Relaxed crystal structures

Ge2SiS6 (Ibam), relaxed in r2SCAN:
{"group": "Ibam", "cell": {"a": 5.983, "b": 12.701, "c": 11.409}, "sites": [["Ge", "8j", 0.0899, 0.1688, 0], ["Si", "4a", 0, 0, 0.25], ["S", "8j", 0.2175, 0.3344, 0], ["S", "16k", 0.2416, 0.0902, 0.1565]]}

RbLaSiS4 (Pnma), relaxed in r2SCAN:
{"group": "Pnma", "cell": {"a": 17.331, "b": 6.674, "c": 6.598}, "sites": [["Rb", "4c", 0.2166, 0.25, 0.0333], ["La", "4c", 0.4751, 0.25, 0.2126], ["Si", "4c", 0.4103, 0.25, 0.7152], ["S", "4c", 0.0292, 0.25, 0.868], ["S", "4c", 0.3371, 0.25, 0.4615], ["S", "8d", 0.1087, 0, 0.4082]]}

CsBiSiS4 (P21/c), relaxed in r2SCAN:
{"group": "P2_1/c", "cell": {"a": 9.416, "b": 7.015, "c": 13.034, "beta": 108.21}, "sites": [["Cs", "4e", 0.0689, 0.2449, 0.3911], ["Bi", "4e", 0.4474, 0.6534, 0.6308], ["Si", "4e", 0.3254, 0.741, 0.349], ["S", "4e", 0.1936, 0.7386, 0.4535], ["S", "4e", 0.2848, 0.5129, 0.238], ["S", "4e", 0.2945, 0.5017, 0.7588], ["S", "4e", 0.4412, 0.2086, 0.0566]]}

RbBiSiS4 (P21/c), relaxed in r2SCAN:
{"group": "P2_1/c", "cell": {"a": 6.541, "b": 6.83, "c": 17.968, "beta": 107.89}, "sites": [["Rb", "4e", 0.2174, 0.2498, 0.4654], ["Bi", "4e", 0.2618, 0.191, 0.2226], ["Si", "4e", 0.2953, 0.7298, 0.8406], ["S", "4e", 0.0906, 0.7482, 0.4113], ["S", "4e", 0.1013, 0.6825, 0.7213], ["S", "4e", 0.487, 0.5065, 0.1349], ["S", "4e", 0.4884, 0.5137, 0.3542]]}
